Relaxed structures: F-43m ThNiSn(110) on P42/mnm SnO2(100)

1 cell of ThNiSn(110) on 2 of SnO2(100), with [1-10] along [010]; the film is strained by +2.7% and −2.0% in the plane and −0.8% along its normal. The learned potential PET-MAD placed the film on the substrate, for up to three pairs of terminations. DFT then relaxed up to 6 Å on each side of the interface, with the rest of the substrate held and the rest of the film rigid, and the same atoms of each slab alone.

The interface (10 Ni, 32 O, 26 Sn and 10 Th atoms), relaxed in r2SCAN+rVV10:
78
Lattice="0 4.7519 0 -6.4097 0 0 0 0 56" pbc="T T F"
O -3.206 1.725 7.466
O -0.001 1.725 7.466
Sn -4.808 2.321 8.501
Sn -1.603 2.321 8.501
O -3.205 3.425 9.36
O 0 3.425 9.36
O -4.809 0.973 10.018
O -1.604 0.973 10.018
Sn -3.206 0.005 10.902
Sn -0.001 0.005 10.902
O -4.809 3.822 11.81
O -1.604 3.822 11.81
O -3.205 1.451 12.361
O 0 1.451 12.361
Sn -4.807 2.376 13.274
Sn -1.602 2.376 13.274
O -3.205 3.3 14.198
O 0 3.3 14.198
O -4.807 0.923 14.727
O -1.602 0.923 14.727
Sn -3.205 0 15.65
Sn 0 0 15.65
O -4.807 3.828 16.574
O -1.602 3.828 16.574
O -3.205 1.452 17.103
O 0 1.452 17.103
Sn -4.807 2.376 18.026
Sn -1.602 2.376 18.026
O -3.205 3.3 18.95
O 0 3.3 18.95
O -4.807 0.923 19.479
O -1.602 0.923 19.479
Sn -3.205 0 20.402
Sn 0 0 20.402
O -4.806 3.835 21.323
O -1.606 3.845 21.355
O -3.186 1.483 21.82
O -0.019 1.457 21.844
Sn -4.806 2.366 22.746
Sn -1.61 2.365 22.795
O -6.404 3.253 23.715
O -3.228 3.256 23.763
O -4.757 0.817 24.059
O -1.606 0.93 24.304
Sn -3.223 0.023 25.156
Sn -6.335 4.686 25.182
O -1.732 3.5 26.107
O -5.442 2.459 26.465
Th -0.862 2.073 27.46
Ni -2.824 4.474 27.645
Sn -4.054 2.047 27.927
Sn -1.181 4.415 29.912
Ni -5.901 1.98 30.027
Th -4.4 4.378 30.047
Sn -4.355 2.01 32.281
Th -1.158 2.009 32.282
Ni -2.739 4.383 32.282
Ni -5.944 2.006 34.575
Th -4.363 4.385 34.576
Sn -1.15 4.386 34.575
Sn -4.355 2.01 36.869
Th -1.158 2.009 36.87
Ni -2.739 4.383 36.869
Ni -5.944 2.006 39.163
Th -4.363 4.385 39.164
Sn -1.15 4.386 39.163
Sn -4.355 2.01 41.457
Th -1.158 2.009 41.458
Ni -2.739 4.383 41.457
Ni -5.944 2.006 43.751
Th -4.363 4.385 43.752
Sn -1.15 4.386 43.751
Sn -4.329 2.01 46.041
Ni -2.775 4.385 46.047
Th -1.133 2.008 46.072
Ni -6.009 2.008 48.148
Th -4.298 4.387 48.268
Sn -1.052 4.384 48.359

The strained slab of F-43m ThNiSn(110) alone (10 Ni, 10 Sn and 10 Th atoms), relaxed in r2SCAN+rVV10:
30
Lattice="0 4.7519 0 -6.4097 0 0 0 0 34.56" pbc="T T F"
Sn -4.239 1.887 6.935
Th -1.077 1.887 7.002
Ni -2.692 4.262 7.226
Ni -6.014 1.886 9.209
Th -4.322 4.262 9.227
Sn -1.097 4.262 9.271
Sn -4.356 1.887 11.545
Th -1.159 1.886 11.546
Ni -2.74 4.259 11.545
Ni -5.945 1.883 13.839
Th -4.364 4.262 13.84
Sn -1.151 4.263 13.839
Sn -4.356 1.887 16.133
Th -1.159 1.886 16.134
Ni -2.74 4.259 16.133
Ni -5.945 1.883 18.427
Th -4.364 4.262 18.428
Sn -1.151 4.263 18.427
Sn -4.356 1.887 20.721
Th -1.159 1.886 20.721
Ni -2.74 4.259 20.721
Ni -5.945 1.883 23.014
Th -4.364 4.262 23.015
Sn -1.151 4.263 23.014
Sn -4.331 1.887 25.305
Th -1.134 1.885 25.336
Ni -2.777 4.261 25.311
Ni -6.01 1.884 27.412
Th -4.299 4.264 27.531
Sn -1.053 4.261 27.623
